Relaxed structures from a DFT study of O on C's site at the Si core of the basal 90° Shockley partial in SiC (P63mc)

They can include metastable forms and reference structures, such as a clean host or a free molecule. Learned potentials proposed many of the starting structures, and made any amorphous part.

The defect in the dipole's cell (C447OSi448), relaxed in r2SCAN:
896
Lattice="19.5527 -20.1928 -1.5565 17.7566 20.1928 1.5522 0 0 12.3107" pbc="T T T"
Si 8.972 -2.387 -0.185
C 8.887 -5.506 -0.062
C 26.459 -2.829 -0.053
C 17.59 -17.957 -0.005
Si 19.381 -17.338 -0.004
C 19.463 -15.445 -0.007
Si 15.96 -14.773 -0.004
Si 21.25 -14.823 -0.011
C 15.981 -12.889 -0.007
C 21.287 -12.922 -0.015
Si 14.212 -12.266 -0.007
Si 19.517 -12.286 -0.012
Si 24.855 -12.312 -0.024
C 14.206 -10.395 -0.01
C 19.52 -10.395 -0.013
C 24.863 -10.403 -0.021
Si 12.429 -9.788 -0.01
Si 17.742 -9.762 -0.011
Si 23.077 -9.765 -0.018
Si 28.431 -9.76 -0.025
C 12.409 -7.915 -0.017
C 17.716 -7.871 -0.012
C 23.06 -7.863 -0.018
C 28.436 -7.832 -0.024
Si 8.881 -7.355 -0.033
Si 14.168 -7.28 -0.012
Si 19.484 -7.242 -0.014
Si 24.838 -7.224 -0.022
Si 30.223 -7.192 -0.023
C 14.125 -5.404 -0.01
C 19.427 -5.353 -0.014
C 24.792 -5.332 -0.025
C 30.241 -5.265 -0.025
Si 10.641 -4.887 -0.019
Si 5.406 -4.815 -0.021
Si 15.869 -4.747 -0.009
Si 21.191 -4.712 -0.02
Si 26.575 -4.69 -0.032
Si 32.062 -4.67 -0.016
C 10.65 -3.056 -0.01
C 5.488 -2.928 -0.018
C 15.769 -2.856 -0.003
C 21.075 -2.817 -0.023
C 32.134 -2.758 -0.015
Si 13.985 -2.253 0.001
Si 3.788 -2.239 0.012
Si 19.26 -2.201 -0.012
Si 24.613 -2.159 -0.031
Si 30.329 -2.077 -0.02
C 13.784 -0.365 0.025
C 19.055 -0.315 -0.007
C 36.01 -0.299 0.003
C 30.588 -0.176 -0.011
C 4.056 -0.347 0.073
Si 5.934 0.242 0.123
Si 11.991 0.23 0.069
Si 27.256 0.198 0.467
Si 9.405 0.204 1.201
C 8.069 -3.029 1.363
Si 27.482 -2.093 1.358
Si 25.13 0.485 1.438
C 8.97 2.096 1.412
C 20.239 -17.978 1.538
C 22.126 -15.466 1.53
C 16.821 -15.42 1.535
Si 23.925 -14.852 1.52
Si 18.597 -14.801 1.532
C 13.334 -12.865 1.536
C 18.63 -12.907 1.528
C 23.956 -12.941 1.518
Si 16.864 -12.271 1.531
Si 22.181 -12.297 1.524
C 11.549 -10.407 1.53
C 16.861 -10.391 1.529
C 22.188 -10.399 1.524
C 27.539 -10.409 1.514
Si 9.771 -9.809 1.528
Si 15.085 -9.771 1.529
Si 20.406 -9.763 1.526
Si 25.758 -9.758 1.517
C 9.762 -7.944 1.513
C 15.06 -7.889 1.526
C 20.384 -7.865 1.526
C 25.754 -7.839 1.517
Si 11.526 -7.324 1.527
Si 16.82 -7.254 1.528
Si 22.159 -7.233 1.521
Si 27.54 -7.188 1.517
C 6.254 -5.459 1.516
C 11.505 -5.463 1.529
C 16.767 -5.37 1.529
C 22.105 -5.339 1.52
C 27.533 -5.27 1.511
Si 8.027 -4.879 1.458
Si 13.238 -4.785 1.528
Si 18.52 -4.726 1.526
Si 23.878 -4.692 1.515
Si 29.343 -4.612 1.517
C 2.886 -2.872 1.542
C 13.164 -2.895 1.539
C 18.407 -2.834 1.528
C 23.759 -2.797 1.513
C 29.372 -2.678 1.514
Si 6.371 -2.36 1.526
Si 11.393 -2.31 1.525
Si 16.606 -2.216 1.537
Si 21.929 -2.184 1.52
Si 33.103 -2.16 1.528
C 21.693 -0.3 1.524
C 33.359 -0.266 1.518
Si 19.895 0.324 1.535
Si 35.166 0.345 1.533
C 14.384 2.179 1.548
C 19.731 2.217 1.541
Si 5.186 2.796 1.544
Si 10.755 2.758 1.513
Si 16.157 2.822 1.544
Si 21.478 2.858 1.54
C 5.253 4.697 1.534
C 10.691 4.662 1.528
C 16.07 4.714 1.541
C 21.402 4.743 1.548
Si 7.06 5.308 1.506
Si 12.472 5.318 1.537
Si 17.841 5.355 1.543
C 7.08 7.229 1.522
C 12.445 7.23 1.537
C 17.799 7.251 1.543
Si 10.656 7.857 1.533
Si 16.014 7.872 1.541
Si 21.345 7.882 1.547
C 10.657 9.776 1.535
C 16.006 9.768 1.542
C 21.33 9.761 1.544
C 26.644 9.772 1.542
Si 14.228 10.408 1.54
Si 19.558 10.394 1.543
Si 24.868 10.378 1.543
C 24.864 12.246 1.537
C 14.247 12.316 1.542
C 19.57 12.286 1.544
Si 16.036 12.934 1.544
Si 21.346 12.896 1.542
C 16.089 14.829 1.547
C 21.387 14.778 1.543
Si 17.887 15.451 1.549
C 11.154 -0.42 1.591
C 1.346 -0.316 1.555
C 16.391 -0.33 1.555
Si 3.154 0.302 1.57
Si 14.57 0.286 1.58
Si 30.044 0.549 1.61
C 3.358 2.194 1.553
C 24.949 2.342 1.558
C 30.15 2.381 1.592
Si 26.709 2.926 1.609
Si 31.908 2.948 1.563
C 26.685 4.805 1.581
C 31.947 4.816 1.556
Si 23.155 5.392 1.555
Si 28.433 5.455 1.559
C 23.122 7.273 1.552
C 28.429 7.32 1.551
Si 26.654 7.91 1.554
C 17.999 17.349 1.557
Si 16.25 17.999 1.555
C 6.745 -0.524 1.758
O 28.432 0.236 2.054
C 8.277 -0.527 2.471
Si 8.806 -2.358 2.905
Si 8.88 -7.342 3.047
C 8.875 -5.481 3.021
Si 10.614 -4.832 3.049
Si 26.607 -4.605 3.033
C 26.547 -2.654 3
Si 24.659 -2.126 3.024
C 24.388 -0.248 3.009
Si 22.549 0.352 3.046
Si 7.945 2.719 2.97
C 7.958 4.642 3.023
C 17.59 -17.958 3.077
Si 19.379 -17.337 3.076
C 19.462 -15.445 3.072
Si 15.966 -14.767 3.076
Si 21.249 -14.821 3.068
C 15.985 -12.886 3.071
C 21.286 -12.921 3.064
Si 14.215 -12.266 3.076
Si 19.515 -12.285 3.068
Si 24.857 -12.313 3.054
C 14.208 -10.396 3.071
C 19.519 -10.395 3.066
C 24.866 -10.401 3.057
Si 12.431 -9.792 3.069
Si 17.741 -9.763 3.068
Si 23.083 -9.758 3.06
Si 28.431 -9.756 3.054
C 12.415 -7.924 3.062
C 17.715 -7.872 3.067
C 23.071 -7.848 3.06
C 28.436 -7.826 3.057
Si 14.17 -7.281 3.064
Si 19.484 -7.242 3.065
Si 24.854 -7.201 3.055
Si 30.224 -7.189 3.06
C 14.128 -5.404 3.063
C 19.427 -5.353 3.065
C 24.822 -5.29 3.051
C 30.242 -5.262 3.062
Si 5.407 -4.82 3.065
Si 15.869 -4.745 3.068
Si 21.191 -4.712 3.06
Si 32.071 -4.679 3.064
C 5.494 -2.942 3.073
C 10.572 -2.937 3.055
C 15.766 -2.852 3.074
C 21.072 -2.82 3.06
C 32.154 -2.78 3.07
Si 3.783 -2.249 3.082
Si 13.976 -2.246 3.083
Si 19.258 -2.201 3.067
Si 30.375 -2.078 3.057
C 3.973 -0.351 3.112
C 13.698 -0.364 3.138
C 19.045 -0.316 3.068
C 36.004 -0.297 3.082
C 30.837 -0.208 3.067
Si 5.767 0.239 3.147
Si 0.508 0.323 3.098
Si 17.247 0.311 3.082
Si 32.59 0.383 3.081
C 6.072 2.13 3.067
C 11.664 2.121 3.084
C 17.073 2.205 3.08
C 22.365 2.241 3.08
C 32.738 2.277 3.095
Si 2.494 2.831 3.095
Si 13.455 2.784 3.087
Si 18.83 2.842 3.077
Si 24.089 2.913 3.097
Si 34.509 2.884 3.089
Si 29.316 3.052 3.13
C 13.379 4.683 3.078
C 18.745 4.729 3.081
C 24.041 4.786 3.102
C 29.317 4.886 3.104
Si 9.762 5.281 3.062
Si 15.16 5.337 3.081
Si 20.506 5.37 3.084
Si 25.794 5.429 3.109
Si 31.089 5.461 3.096
C 9.76 7.21 3.07
C 15.123 7.242 3.08
C 20.466 7.259 3.085
C 25.776 7.3 3.094
Si 7.979 7.864 3.064
Si 13.334 7.865 3.078
Si 18.685 7.877 3.082
Si 23.998 7.895 3.089
Si 29.313 7.923 3.09
C 13.33 9.773 3.078
C 18.672 9.765 3.082
C 23.984 9.763 3.083
Si 11.55 10.427 3.074
Si 16.898 10.401 3.08
Si 22.212 10.386 3.083
C 16.916 12.3 3.081
C 22.215 12.267 3.081
C 11.562 12.354 3.075
Si 18.698 12.918 3.083
Si 23.988 12.865 3.075
Si 13.36 12.962 3.077
C 18.75 14.809 3.086
C 13.4 14.866 3.078
Si 20.536 15.426 3.085
Si 15.213 15.475 3.084
C 15.316 17.375 3.09
Si 18.909 17.98 3.096
Si 11.82 0.221 3.185
C 27.56 2.431 3.211
Si 27.976 0.704 3.644
Si 8.339 0.213 4.293
C 8.055 -3.008 4.496
C 8.798 2.082 4.501
C 20.239 -17.977 4.613
C 22.125 -15.464 4.605
C 16.815 -15.427 4.614
Si 18.593 -14.805 4.612
Si 23.924 -14.85 4.596
C 13.327 -12.88 4.614
C 18.627 -12.91 4.608
C 23.956 -12.939 4.593
Si 16.862 -12.274 4.611
Si 22.181 -12.295 4.6
C 11.55 -10.406 4.609
C 16.86 -10.392 4.609
C 22.19 -10.395 4.6
C 27.538 -10.408 4.59
Si 9.771 -9.81 4.604
Si 15.084 -9.769 4.609
Si 20.408 -9.76 4.603
Si 25.759 -9.753 4.594
C 9.763 -7.947 4.587
C 15.059 -7.887 4.606
C 20.389 -7.861 4.603
C 25.757 -7.829 4.595
Si 11.525 -7.322 4.592
Si 16.82 -7.253 4.606
Si 22.165 -7.225 4.599
Si 27.538 -7.17 4.593
C 6.255 -5.465 4.598
C 11.503 -5.458 4.582
C 16.766 -5.369 4.606
C 22.118 -5.329 4.598
C 27.525 -5.229 4.592
Si 8.018 -4.87 4.557
Si 13.244 -4.797 4.603
Si 18.52 -4.726 4.604
Si 23.894 -4.673 4.59
Si 29.329 -4.589 4.593
C 2.888 -2.866 4.622
C 13.178 -2.917 4.611
C 18.405 -2.834 4.607
C 23.796 -2.773 4.582
C 29.329 -2.606 4.594
Si 11.412 -2.364 4.625
Si 6.375 -2.3 4.609
Si 16.607 -2.216 4.613
Si 21.941 -2.177 4.592
Si 33.119 -2.165 4.607
Si 27.377 -2.056 4.61
C 1.361 -0.316 4.646
C 16.404 -0.33 4.62
C 21.687 -0.297 4.576
C 33.375 -0.272 4.627
Si 14.595 0.288 4.638
Si 19.89 0.325 4.599
Si 35.172 0.344 4.629
Si 25.114 0.388 4.591
Si 30.042 0.578 4.565
C 3.373 2.188 4.637
C 14.4 2.182 4.621
C 19.725 2.218 4.615
C 24.969 2.287 4.638
Si 10.686 2.686 4.597
Si 5.207 2.782 4.628
Si 16.164 2.826 4.619
Si 21.47 2.861 4.616
Si 31.927 2.964 4.639
C 10.658 4.622 4.607
C 5.26 4.687 4.614
C 16.075 4.716 4.618
C 21.4 4.747 4.623
C 31.959 4.831 4.632
Si 7.067 5.295 4.585
Si 12.455 5.299 4.614
Si 17.844 5.356 4.62
Si 23.149 5.407 4.63
C 7.082 7.222 4.599
C 12.437 7.219 4.614
C 17.801 7.252 4.621
C 23.12 7.283 4.628
C 28.429 7.327 4.634
Si 10.654 7.859 4.609
Si 16.015 7.873 4.618
Si 21.343 7.885 4.624
Si 26.651 7.912 4.634
C 10.656 9.778 4.611
C 16.006 9.769 4.618
C 21.328 9.763 4.622
C 26.642 9.772 4.62
Si 14.228 10.411 4.616
Si 19.557 10.395 4.621
Si 24.867 10.381 4.62
C 14.247 12.319 4.615
C 19.569 12.286 4.621
C 24.865 12.252 4.614
Si 16.037 12.935 4.619
Si 21.345 12.896 4.62
C 16.089 14.83 4.622
C 21.386 14.777 4.622
Si 17.887 15.453 4.625
C 17.999 17.352 4.633
Si 16.248 17.999 4.631
C 6.594 -0.404 4.688
Si 3.182 0.297 4.669
C 30.183 2.43 4.655
Si 26.667 3.008 4.71
C 26.666 4.855 4.671
Si 28.431 5.465 4.65
C 11.024 -0.534 4.835
C 26.895 -0.223 4.776
C 9.481 -0.555 5.513
Si 8.972 -2.387 5.97
C 19.462 -15.447 6.149
Si 21.25 -14.823 6.145
C 15.974 -12.9 6.148
C 21.287 -12.921 6.141
Si 19.516 -12.286 6.144
Si 24.855 -12.31 6.131
C 14.205 -10.397 6.147
C 19.52 -10.395 6.143
C 24.865 -10.399 6.133
Si 12.428 -9.788 6.147
Si 17.742 -9.762 6.145
Si 23.083 -9.756 6.138
Si 28.431 -9.758 6.128
C 12.409 -7.915 6.139
C 17.717 -7.871 6.144
C 23.072 -7.846 6.138
C 28.438 -7.827 6.127
Si 8.88 -7.355 6.123
Si 14.167 -7.28 6.144
Si 19.486 -7.24 6.142
Si 24.854 -7.199 6.134
Si 30.229 -7.199 6.125
C 8.886 -5.506 6.093
C 14.125 -5.404 6.146
C 19.429 -5.351 6.141
C 24.823 -5.288 6.134
C 30.253 -5.28 6.119
Si 10.641 -4.887 6.137
Si 5.406 -4.815 6.135
Si 15.869 -4.746 6.146
Si 21.194 -4.709 6.136
Si 32.075 -4.683 6.136
C 10.65 -3.056 6.146
C 5.488 -2.928 6.137
C 21.076 -2.814 6.133
C 32.16 -2.777 6.137
Si 19.259 -2.199 6.143
Si 24.635 -2.121 6.145
Si 30.375 -2.1 6.126
C 19.052 -0.313 6.149
C 24.236 -0.264 6.095
C 30.684 -0.21 6.129
Si 22.489 0.346 6.124
C 11.691 2.123 6.14
Si 7.956 2.723 6.089
C 7.962 4.646 6.123
Si 9.762 5.285 6.141
C 9.761 7.213 6.147
Si 7.979 7.864 6.141
Si 11.553 10.422 6.149
C 11.568 12.344 6.148
C 17.591 -17.961 6.153
Si 19.38 -17.34 6.153
Si 15.946 -14.789 6.152
Si 14.209 -12.269 6.151
Si 26.612 -4.615 6.155
C 15.769 -2.855 6.152
C 26.56 -2.679 6.192
Si 13.985 -2.252 6.156
Si 3.788 -2.239 6.167
C 13.784 -0.365 6.181
C 4.055 -0.347 6.229
C 36.016 -0.3 6.161
Si 11.991 0.23 6.225
Si 0.504 0.324 6.174
Si 17.24 0.311 6.163
Si 32.524 0.38 6.153
C 6.103 2.139 6.184
C 17.071 2.204 6.161
C 22.351 2.242 6.153
C 32.719 2.266 6.174
C 27.526 2.357 6.242
Si 2.492 2.834 6.17
Si 13.468 2.796 6.151
Si 18.83 2.84 6.158
Si 24.071 2.929 6.161
Si 34.499 2.876 6.171
Si 29.281 2.964 6.201
C 13.385 4.691 6.153
C 18.745 4.728 6.16
C 24.034 4.798 6.167
C 29.3 4.833 6.185
Si 15.163 5.34 6.155
Si 20.507 5.369 6.163
Si 25.783 5.449 6.2
Si 31.072 5.437 6.172
C 15.125 7.243 6.156
C 20.466 7.259 6.163
C 25.771 7.312 6.18
Si 13.335 7.864 6.152
Si 18.686 7.877 6.161
Si 23.995 7.9 6.17
Si 29.313 7.926 6.17
C 13.332 9.771 6.153
C 18.672 9.765 6.16
C 23.982 9.767 6.161
Si 16.898 10.401 6.158
Si 22.21 10.387 6.161
C 16.915 12.301 6.159
C 22.215 12.267 6.159
Si 18.697 12.919 6.16
Si 23.989 12.862 6.155
Si 13.363 12.957 6.155
C 18.749 14.81 6.163
C 13.407 14.859 6.156
Si 20.536 15.429 6.163
Si 15.218 15.471 6.161
C 15.326 17.37 6.167
Si 18.911 17.981 6.176
Si 5.933 0.242 6.279
Si 27.171 0.537 6.534
Si 9.406 0.204 7.356
C 8.069 -3.03 7.518
Si 8.026 -4.879 7.613
Si 25.074 0.524 7.558
C 8.97 2.096 7.567
C 20.239 -17.979 7.694
C 22.125 -15.467 7.685
C 16.813 -15.428 7.689
Si 23.925 -14.852 7.675
Si 18.591 -14.805 7.686
C 13.329 -12.88 7.69
C 18.626 -12.91 7.683
C 23.956 -12.941 7.672
Si 16.86 -12.277 7.685
Si 22.181 -12.296 7.678
C 11.549 -10.411 7.688
C 16.86 -10.395 7.683
C 22.19 -10.396 7.677
C 27.539 -10.41 7.667
Si 9.772 -9.81 7.685
Si 15.084 -9.773 7.685
Si 20.408 -9.762 7.68
Si 25.759 -9.757 7.671
C 9.762 -7.945 7.669
C 15.06 -7.891 7.682
C 20.387 -7.863 7.68
C 25.758 -7.835 7.671
Si 11.526 -7.325 7.683
Si 16.82 -7.254 7.682
Si 22.162 -7.228 7.677
Si 27.545 -7.19 7.67
C 6.254 -5.459 7.672
C 11.505 -5.464 7.685
C 16.766 -5.37 7.683
C 22.11 -5.334 7.675
C 27.551 -5.272 7.671
Si 13.237 -4.785 7.684
Si 18.52 -4.726 7.681
Si 23.883 -4.681 7.671
Si 29.377 -4.654 7.673
C 2.885 -2.872 7.698
C 13.164 -2.895 7.695
C 18.405 -2.833 7.682
C 23.765 -2.788 7.666
C 29.451 -2.756 7.677
Si 6.37 -2.36 7.682
Si 11.393 -2.31 7.68
Si 16.605 -2.215 7.692
Si 21.93 -2.179 7.675
Si 33.113 -2.169 7.687
Si 27.654 -2.098 7.724
C 11.154 -0.42 7.746
C 1.346 -0.317 7.713
C 16.391 -0.33 7.711
C 21.689 -0.297 7.679
C 33.371 -0.276 7.681
Si 3.154 0.302 7.726
Si 14.57 0.286 7.736
Si 19.893 0.326 7.691
Si 35.17 0.34 7.694
Si 29.934 0.401 7.709
C 3.359 2.193 7.709
C 14.385 2.18 7.703
C 19.729 2.219 7.697
C 30.094 2.294 7.732
C 24.92 2.377 7.712
Si 5.187 2.796 7.7
Si 10.755 2.759 7.668
Si 16.157 2.823 7.7
Si 21.475 2.86 7.698
Si 31.869 2.902 7.714
C 5.253 4.697 7.689
C 10.691 4.662 7.683
C 16.071 4.714 7.697
C 21.402 4.745 7.705
C 26.672 4.841 7.744
C 31.928 4.786 7.709
Si 7.06 5.308 7.661
Si 12.472 5.319 7.692
Si 17.842 5.355 7.698
Si 23.153 5.397 7.716
Si 28.43 5.461 7.72
C 7.08 7.23 7.676
C 12.445 7.23 7.692
C 17.8 7.251 7.699
C 23.122 7.276 7.71
C 28.428 7.324 7.708
Si 10.656 7.858 7.688
Si 16.014 7.872 7.697
Si 21.345 7.883 7.704
Si 26.652 7.912 7.717
C 10.657 9.778 7.689
C 16.006 9.768 7.697
C 21.329 9.762 7.7
C 26.643 9.773 7.701
Si 14.228 10.407 7.694
Si 19.558 10.395 7.699
Si 24.866 10.379 7.7
C 24.864 12.247 7.693
C 14.247 12.316 7.694
C 19.569 12.286 7.699
Si 16.036 12.933 7.698
Si 21.345 12.896 7.698
C 16.09 14.828 7.701
C 21.386 14.779 7.699
Si 17.887 15.451 7.704
C 18 17.347 7.711
Si 16.252 17.997 7.709
Si 26.671 2.984 7.779
C 6.745 -0.524 7.914
C 28.164 -0.243 7.888
C 8.277 -0.527 8.626
Si 8.806 -2.358 9.061
C 24.397 -0.247 9.149
Si 7.945 2.719 9.126
C 17.582 -17.959 9.229
Si 19.374 -17.339 9.229
C 19.459 -15.446 9.225
Si 15.957 -14.775 9.229
Si 21.247 -14.822 9.221
C 15.981 -12.892 9.227
C 21.285 -12.922 9.217
Si 14.211 -12.273 9.229
Si 19.514 -12.286 9.221
Si 24.857 -12.314 9.208
C 14.207 -10.401 9.225
C 19.519 -10.396 9.219
C 24.865 -10.404 9.21
Si 12.431 -9.794 9.224
Si 17.741 -9.764 9.221
Si 23.082 -9.761 9.215
Si 28.432 -9.763 9.207
C 12.416 -7.926 9.217
C 17.715 -7.873 9.221
C 23.07 -7.851 9.215
C 28.44 -7.839 9.208
Si 8.88 -7.343 9.203
Si 14.17 -7.281 9.219
Si 19.483 -7.242 9.219
Si 24.852 -7.208 9.211
Si 30.229 -7.203 9.219
C 8.875 -5.482 9.176
C 14.128 -5.405 9.218
C 19.425 -5.354 9.219
C 24.82 -5.301 9.205
C 30.254 -5.285 9.227
Si 5.407 -4.821 9.221
Si 10.614 -4.832 9.205
Si 15.869 -4.745 9.223
Si 21.189 -4.712 9.214
Si 32.079 -4.691 9.224
Si 26.61 -4.638 9.195
C 5.494 -2.942 9.229
C 10.572 -2.937 9.211
C 15.765 -2.852 9.229
C 21.067 -2.82 9.211
C 32.172 -2.795 9.234
C 26.554 -2.713 9.169
Si 3.783 -2.249 9.237
Si 13.976 -2.246 9.238
Si 19.256 -2.201 9.221
Si 24.667 -2.13 9.175
Si 30.398 -2.108 9.227
C 19.048 -0.316 9.226
C 36.001 -0.299 9.244
C 30.815 -0.243 9.206
Si 17.248 0.311 9.239
Si 22.554 0.351 9.2
Si 32.56 0.368 9.226
C 6.072 2.13 9.223
C 11.664 2.122 9.239
C 17.074 2.205 9.236
C 22.363 2.239 9.239
C 32.719 2.261 9.246
Si 13.456 2.784 9.243
Si 18.831 2.841 9.235
Si 34.494 2.876 9.241
C 7.958 4.642 9.178
C 13.38 4.683 9.233
C 18.745 4.729 9.237
Si 9.762 5.281 9.217
Si 15.16 5.337 9.236
Si 20.506 5.369 9.242
Si 31.075 5.44 9.248
C 9.761 7.21 9.225
C 15.123 7.241 9.235
C 20.466 7.258 9.242
Si 7.98 7.863 9.218
Si 13.335 7.864 9.233
Si 18.685 7.877 9.238
Si 23.999 7.892 9.25
Si 29.312 7.918 9.247
C 13.331 9.772 9.233
C 18.672 9.765 9.237
C 23.985 9.761 9.24
Si 11.552 10.424 9.229
Si 16.898 10.401 9.236
Si 22.212 10.385 9.239
C 11.564 12.349 9.229
C 16.915 12.3 9.237
C 22.216 12.266 9.236
Si 18.697 12.918 9.239
Si 23.989 12.865 9.231
Si 13.362 12.957 9.233
C 18.749 14.808 9.242
C 13.405 14.858 9.235
Si 20.536 15.426 9.241
Si 15.217 15.471 9.24
C 15.324 17.369 9.246
C 3.973 -0.351 9.268
C 13.698 -0.364 9.293
Si 5.767 0.239 9.302
Si 11.82 0.221 9.341
Si 0.506 0.322 9.256
C 27.538 2.359 9.319
Si 2.494 2.83 9.251
Si 24.084 2.916 9.268
Si 29.282 2.997 9.267
C 24.039 4.788 9.266
C 29.306 4.849 9.252
Si 25.795 5.421 9.287
C 25.776 7.294 9.261
Si 18.908 17.979 9.252
Si 27.863 0.541 9.609
Si 8.34 0.213 10.448
C 23.956 -12.94 10.748
C 27.539 -10.412 10.746
Si 25.758 -9.761 10.749
C 9.764 -7.947 10.742
C 25.754 -7.842 10.749
Si 11.525 -7.322 10.746
Si 27.541 -7.195 10.744
C 11.504 -5.458 10.738
C 27.528 -5.276 10.74
Si 8.018 -4.87 10.712
Si 23.884 -4.687 10.741
C 8.055 -3.008 10.651
C 23.776 -2.784 10.72
Si 21.935 -2.182 10.741
C 21.702 -0.299 10.737
Si 29.95 0.553 10.657
C 8.799 2.082 10.657
Si 7.068 5.294 10.74
C 20.237 -17.977 10.767
C 22.124 -15.464 10.759
C 16.815 -15.425 10.768
Si 23.924 -14.85 10.75
Si 18.593 -14.805 10.765
C 13.326 -12.885 10.769
C 18.628 -12.909 10.761
Si 16.863 -12.273 10.764
Si 22.18 -12.298 10.754
C 11.55 -10.411 10.763
C 16.861 -10.392 10.762
C 22.188 -10.4 10.753
Si 9.773 -9.811 10.758
Si 15.084 -9.77 10.762
Si 20.407 -9.763 10.757
C 15.059 -7.888 10.76
C 20.384 -7.864 10.757
Si 16.82 -7.254 10.76
Si 22.16 -7.232 10.754
C 6.255 -5.465 10.753
C 16.765 -5.37 10.761
C 22.109 -5.336 10.75
Si 13.244 -4.797 10.758
Si 18.519 -4.727 10.759
Si 29.324 -4.604 10.751
C 2.888 -2.866 10.778
C 13.178 -2.917 10.766
C 18.405 -2.835 10.761
C 29.312 -2.626 10.75
Si 11.412 -2.364 10.78
Si 6.375 -2.3 10.764
Si 16.607 -2.216 10.768
Si 33.112 -2.166 10.77
Si 27.334 -2.104 10.767
C 6.594 -0.404 10.843
C 1.361 -0.317 10.802
C 16.404 -0.33 10.776
C 33.348 -0.272 10.785
Si 3.182 0.297 10.825
Si 14.595 0.288 10.794
Si 19.898 0.324 10.757
Si 35.157 0.344 10.785
Si 25.129 0.367 10.752
C 3.373 2.188 10.792
C 14.4 2.182 10.776
C 19.728 2.217 10.773
C 24.973 2.263 10.796
C 30.153 2.396 10.792
Si 10.686 2.686 10.752
Si 5.207 2.781 10.783
Si 16.164 2.825 10.775
Si 21.474 2.857 10.777
Si 31.9 2.945 10.785
C 10.658 4.621 10.763
C 5.26 4.686 10.769
C 16.075 4.715 10.774
C 21.4 4.743 10.782
C 26.681 4.789 10.832
C 31.948 4.815 10.785
Si 12.455 5.298 10.769
Si 17.844 5.356 10.776
Si 23.15 5.402 10.794
Si 28.432 5.437 10.803
C 7.083 7.221 10.754
C 12.438 7.218 10.77
C 17.801 7.251 10.776
C 23.119 7.279 10.787
C 28.429 7.308 10.788
Si 10.655 7.857 10.765
Si 16.015 7.872 10.774
Si 21.343 7.884 10.781
Si 26.655 7.905 10.793
C 10.659 9.775 10.767
C 16.006 9.768 10.774
C 21.328 9.762 10.777
C 26.644 9.767 10.777
Si 14.228 10.41 10.772
Si 19.557 10.394 10.777
Si 24.869 10.378 10.776
C 24.865 12.25 10.769
C 14.246 12.318 10.774
C 19.569 12.285 10.777
Si 16.036 12.934 10.776
Si 21.345 12.895 10.776
C 16.089 14.829 10.78
C 21.386 14.776 10.777
Si 17.887 15.452 10.782
C 17.999 17.351 10.79
Si 16.248 17.998 10.79
C 26.857 -0.287 10.91
Si 26.703 2.904 10.879
C 11.024 -0.534 10.991
C 9.482 -0.555 11.668
Si 7.956 2.723 12.245
C 24.269 -0.281 12.269
Si 0.501 0.325 12.328
Si 17.242 0.311 12.318
Si 22.512 0.339 12.288
Si 32.495 0.393 12.304
C 6.103 2.139 12.339
C 11.691 2.122 12.295
C 17.071 2.204 12.316
C 22.362 2.235 12.312
C 32.712 2.275 12.325
Si 2.491 2.834 12.324
Si 13.467 2.796 12.306
Si 18.83 2.838 12.314
Si 24.09 2.907 12.321
Si 34.496 2.878 12.321
C 7.962 4.645 12.278
C 13.384 4.69 12.309
C 18.744 4.727 12.315
C 24.04 4.782 12.326
C 29.302 4.814 12.339
Si 9.762 5.284 12.297
Si 15.163 5.34 12.311
Si 20.506 5.368 12.319
Si 31.071 5.431 12.326
C 9.761 7.212 12.303
C 15.125 7.243 12.312
C 20.465 7.257 12.319
C 25.775 7.291 12.332
Si 7.98 7.862 12.296
Si 13.335 7.863 12.308
Si 18.685 7.877 12.316
Si 23.999 7.892 12.324
Si 29.312 7.919 12.322
C 13.332 9.771 12.309
C 18.672 9.764 12.315
C 23.985 9.761 12.316
Si 11.553 10.421 12.308
Si 16.898 10.401 12.314
Si 22.213 10.384 12.316
C 11.567 12.342 12.312
C 16.915 12.301 12.315
C 22.216 12.265 12.314
Si 18.697 12.918 12.316
Si 23.99 12.862 12.309
Si 13.362 12.957 12.315
C 18.749 14.81 12.319
C 13.406 14.859 12.321
Si 20.536 15.428 12.319
Si 15.216 15.472 12.321
C 15.323 17.372 12.328
Si 18.91 17.98 12.333
C 27.573 2.201 12.429
Si 29.28 2.935 12.351
Si 25.797 5.417 12.351
